Relaxed structures: I4/mcm TlInSe2(100) on I41/a SrMoO4(101)

2 cells of TlInSe2(100) on 3 of SrMoO4(101), with [011] along [1-3-1]; the film is strained by +0.2% and −4.9% in the plane and +2.4% along its normal. The learned potential PET-MAD placed the film on the substrate, for up to three pairs of terminations. DFT then relaxed up to 6 Å on each side of the interface, with the rest of the substrate held and the rest of the film rigid, and the same atoms of each slab alone.

The interface (24 In, 24 Mo, 96 O, 48 Se, 24 Sr and 24 Tl atoms), relaxed in r2SCAN+rVV10:
240
Lattice="8.0876 6.5289 0 -8.0876 6.5289 0 0 0 57.6" pbc="T T F"
O -3.747 6.128 6.604
O 1.644 6.128 6.604
O 7.036 6.128 6.604
Sr -5.331 8.028 6.906
Sr 0.06 8.028 6.906
Sr 5.452 8.028 6.906
O -2.076 3.852 6.98
O 3.316 3.852 6.98
O 0.62 10.381 6.98
O 0.672 2.803 7.516
O -2.024 9.332 7.516
O 3.368 9.332 7.516
Mo -2.691 5.306 7.747
Mo 2.7 5.306 7.747
Mo 0.004 11.835 7.747
O -6.691 6.385 8.07
O -1.299 6.385 8.07
O 4.093 6.385 8.07
O -1.271 1.33 8.891
O -3.967 7.859 8.891
O 1.425 7.859 8.891
Mo 0.009 2.548 9.117
Mo -2.686 9.077 9.117
Mo 2.705 9.077 9.117
O -3.502 4.925 9.293
O 1.889 4.925 9.293
O -0.806 11.454 9.293
O -0.76 3.967 9.857
O 4.631 3.967 9.857
O 1.936 10.496 9.857
O 1.332 1.981 10.161
O -1.364 8.509 10.161
O 4.027 8.509 10.161
Sr -5.394 6.34 10.32
Sr -0.003 6.34 10.32
Sr 5.389 6.34 10.32
Sr -2.696 3.671 11.539
Sr 2.696 3.671 11.539
Sr 0 10.2 11.539
O -1.272 1.541 11.669
O -3.968 8.07 11.669
O 1.424 8.07 11.669
O -7.326 6.074 12.013
O -1.935 6.074 12.013
O 3.457 6.074 12.013
O -4.63 5.152 12.432
O 0.761 5.152 12.432
O 6.153 5.152 12.432
Mo 0 0.963 12.767
Mo -2.696 7.492 12.767
Mo 2.696 7.492 12.767
O 1.272 2.17 13.056
O -1.424 8.699 13.056
O 3.968 8.699 13.056
O -1.272 3.577 13.706
O 4.12 3.577 13.706
O 1.424 10.106 13.706
Mo -5.392 4.784 13.995
Mo 0 4.784 13.995
Mo 5.392 4.784 13.995
O -3.457 7.125 14.33
O 1.934 7.125 14.33
O 7.326 7.125 14.33
O -6.153 6.202 14.748
O -0.761 6.202 14.748
O 4.63 6.202 14.748
O -4.12 4.206 15.093
O 1.272 4.206 15.093
O -1.424 10.735 15.093
Sr -5.392 8.605 15.222
Sr 0 8.605 15.222
Sr 5.392 8.605 15.222
Sr -2.696 5.897 16.45
Sr 2.696 5.897 16.45
Sr 0 12.426 16.45
O -1.272 3.768 16.579
O 4.12 3.768 16.579
O 1.424 10.296 16.579
O 0.761 1.772 16.924
O -1.935 8.3 16.924
O 3.457 8.3 16.924
O -4.63 7.378 17.342
O 0.761 7.378 17.342
O 6.153 7.378 17.342
Mo 0 3.189 17.678
Mo -2.696 9.718 17.678
Mo 2.696 9.718 17.678
O -4.12 4.396 17.966
O 1.272 4.396 17.966
O -1.424 10.925 17.966
O -6.663 5.803 18.616
O -1.272 5.803 18.616
O 4.12 5.803 18.616
Mo -5.392 7.01 18.905
Mo 0 7.01 18.905
Mo 5.392 7.01 18.905
O -0.761 2.822 19.241
O -3.457 9.351 19.241
O 1.934 9.351 19.241
O 1.934 1.899 19.659
O -0.761 8.428 19.659
O 4.63 8.428 19.659
O -4.126 6.427 19.998
O 1.27 6.438 20.001
O 6.65 6.415 20.001
Sr 2.687 4.292 20.148
Sr 0.004 10.819 20.14
Sr -2.688 4.306 20.153
Sr -0.009 1.631 21.324
Sr -2.692 8.141 21.348
Sr 2.709 8.12 21.364
O -6.71 5.989 21.476
O -1.275 6.031 21.521
O 4.074 5.964 21.518
O -4.67 3.981 21.804
O 0.765 4.035 21.858
O -1.891 10.503 21.855
O 3.505 3.031 22.28
O -1.921 3.053 22.254
Mo -5.403 5.422 22.538
O 0.792 9.529 22.47
Mo 5.404 5.401 22.558
Mo -0.005 5.451 22.622
O -4.114 6.625 22.79
O 6.7 6.602 22.794
O 1.232 6.717 22.914
O 1.273 1.572 23.518
O 4.09 8.05 23.593
O -1.419 8.114 23.692
Mo -2.657 2.691 23.839
Mo 2.624 2.715 23.804
Mo 0.003 9.119 23.994
O -6.111 5.152 24.118
O 4.774 5.098 24.16
O -0.783 5.167 24.161
O 1.982 4.205 24.474
O -3.354 4.114 24.581
Sr 8.054 6.509 24.784
O -1.45 2.001 24.917
Sr -2.902 6.477 24.899
Sr 2.767 6.457 24.89
O -0.546 10.562 24.881
O -4.441 8.483 25.005
O 1.026 8.325 25.252
Tl 0.304 9.681 27.238
Se -5.259 5.066 27.267
Se 5.163 7.875 27.463
Se 2.333 4.858 27.691
Se -2.513 8.114 27.695
In 3.928 9.748 28.73
In 3.954 3.226 28.839
Tl -0.175 3.107 28.88
In -4.067 6.498 29.043
In 3.786 6.48 29.138
Tl -0.119 6.658 29.214
Tl -0.201 12.676 29.206
Se -2.691 4.716 30.337
Se -5.603 8.141 30.325
Se 2.401 8.31 30.339
Se 5.302 4.807 30.44
Se -1.535 1.546 31.56
Se 1.266 4.835 31.595
Se -1.586 8.076 31.636
Se 1.278 11.381 31.611
In -0.148 3.195 33.023
Tl 3.893 3.199 33.04
Tl -4.194 6.463 33.047
Tl 3.894 6.463 33.047
In -0.148 9.724 33.023
Tl 3.893 9.727 33.04
In -0.152 6.458 33.062
In 7.936 6.458 33.062
Se 1.261 1.579 34.495
Se -1.559 4.809 34.496
Se 1.261 8.108 34.495
Se -1.559 11.338 34.496
Se -5.604 4.81 35.722
Se 2.484 4.81 35.722
Se -2.783 8.11 35.719
Se 5.304 8.11 35.719
Tl -0.15 3.198 37.179
In 3.892 3.193 37.193
In -4.191 6.459 37.154
Tl -0.151 6.463 37.171
In 3.896 6.459 37.154
Tl 7.937 6.463 37.171
Tl -0.15 9.727 37.179
In 3.892 9.722 37.193
Se -2.782 4.844 38.626
Se 5.305 4.844 38.626
Se -5.603 8.073 38.627
Se 2.485 8.073 38.627
Se 1.261 4.846 39.85
Se 1.261 11.374 39.85
Se -1.56 1.546 39.853
Se -1.56 8.075 39.853
In -0.148 3.195 41.286
Tl 3.893 3.199 41.302
Tl -4.194 6.463 41.31
In -0.152 6.458 41.325
Tl 3.894 6.463 41.31
In 7.936 6.458 41.325
In -0.148 9.724 41.286
Tl 3.893 9.727 41.302
Se 1.261 1.579 42.757
Se -1.559 4.809 42.758
Se 1.261 8.108 42.757
Se -1.559 11.338 42.758
Se -5.604 4.81 43.984
Se 2.484 4.81 43.984
Se -2.783 8.11 43.981
Se 5.304 8.11 43.981
Tl -0.15 3.198 45.441
In -4.191 6.459 45.417
Tl -0.151 6.463 45.433
In 3.896 6.459 45.417
Tl 7.937 6.463 45.433
Tl -0.15 9.727 45.441
In 3.892 3.193 45.456
In 3.892 9.722 45.456
Se -2.772 4.837 46.874
Se 5.316 4.837 46.874
Se -5.609 8.079 46.877
Se 2.478 8.079 46.877
Se -1.578 1.559 48.116
Se 1.259 4.824 48.119
Se -1.578 8.088 48.116
Se 1.259 11.353 48.119
Tl 3.866 3.193 49.433
Tl -4.179 6.456 49.428
Tl 3.909 6.456 49.428
Tl 3.866 9.722 49.433
In -0.167 3.196 49.607
In -0.155 6.46 49.614
In 7.932 6.46 49.614
In -0.167 9.725 49.607
Se 1.313 1.572 50.954
Se -1.628 4.829 50.961
Se 1.313 8.101 50.954
Se -1.628 11.358 50.961

The strained slab of I4/mcm TlInSe2(100) alone (24 In, 48 Se and 24 Tl atoms), relaxed in r2SCAN+rVV10:
96
Lattice="8.0876 6.5289 0 -8.0876 6.5289 0 0 0 38.4" pbc="T T F"
Se -5.588 4.938 7.441
Se 2.497 4.937 7.441
Se -2.792 8.21 7.443
Se 5.296 8.208 7.444
In 3.769 3.229 8.863
In -4.064 6.491 8.853
In 4.023 6.49 8.852
In 3.77 9.757 8.862
Tl -0.488 3.039 9.003
Tl 0.192 6.305 9.012
Tl -0.487 9.569 9.004
Tl 0.194 12.833 9.012
Se -2.792 4.789 10.361
Se 5.295 4.789 10.362
Se -5.581 8.047 10.364
Se 2.507 8.048 10.363
Se -1.568 1.556 11.612
Se 1.289 4.843 11.614
Se -1.568 8.085 11.613
Se 1.29 11.373 11.615
In -0.139 3.197 13.021
Tl 3.902 3.201 13.038
Tl -4.185 6.465 13.046
Tl 3.903 6.465 13.046
In -0.139 9.726 13.021
Tl 3.902 9.729 13.038
In -0.143 6.46 13.06
In 7.945 6.46 13.06
Se 1.27 1.581 14.493
Se -1.55 4.811 14.494
Se 1.27 8.11 14.493
Se -1.55 11.339 14.494
Se -5.595 4.812 15.72
Se 2.493 4.812 15.72
Se -2.774 8.112 15.717
Se 5.313 8.112 15.717
Tl -0.141 3.2 17.177
In 3.901 3.195 17.192
In -4.183 6.461 17.153
Tl -0.142 6.465 17.169
In 3.905 6.461 17.153
Tl 7.946 6.465 17.169
Tl -0.141 9.729 17.177
In 3.901 9.724 17.192
Se -2.773 4.846 18.624
Se 5.314 4.846 18.624
Se -5.594 8.075 18.625
Se 2.494 8.075 18.625
Se 1.27 4.848 19.848
Se 1.27 11.376 19.848
Se -1.551 1.548 19.852
Se -1.551 8.076 19.852
In -0.139 3.197 21.284
Tl 3.902 3.201 21.3
Tl -4.185 6.465 21.308
In -0.143 6.46 21.323
Tl 3.903 6.465 21.308
In 7.945 6.46 21.323
In -0.139 9.726 21.284
Tl 3.902 9.729 21.3
Se 1.27 1.581 22.755
Se -1.55 4.811 22.756
Se 1.27 8.11 22.755
Se -1.55 11.339 22.756
Se -5.595 4.812 23.983
Se 2.493 4.812 23.983
Se -2.774 8.112 23.979
Se 5.313 8.112 23.979
Tl -0.141 3.2 25.439
In -4.183 6.461 25.415
Tl -0.142 6.465 25.432
In 3.905 6.461 25.415
Tl 7.946 6.465 25.432
Tl -0.141 9.729 25.439
In 3.901 3.195 25.454
In 3.901 9.724 25.454
Se -2.763 4.839 26.872
Se 5.325 4.839 26.872
Se -5.601 8.081 26.875
Se 2.487 8.081 26.875
Se -1.569 1.561 28.114
Se 1.268 4.826 28.117
Se -1.569 8.089 28.114
Se 1.268 11.355 28.117
Tl 3.875 3.195 29.431
Tl -4.17 6.458 29.426
Tl 3.918 6.458 29.426
Tl 3.875 9.724 29.431
In -0.158 3.198 29.605
In -0.146 6.462 29.613
In 7.941 6.462 29.613
In -0.158 9.727 29.605
Se 1.322 1.574 30.953
Se -1.619 4.831 30.959
Se 1.322 8.103 30.953
Se -1.619 11.36 30.959
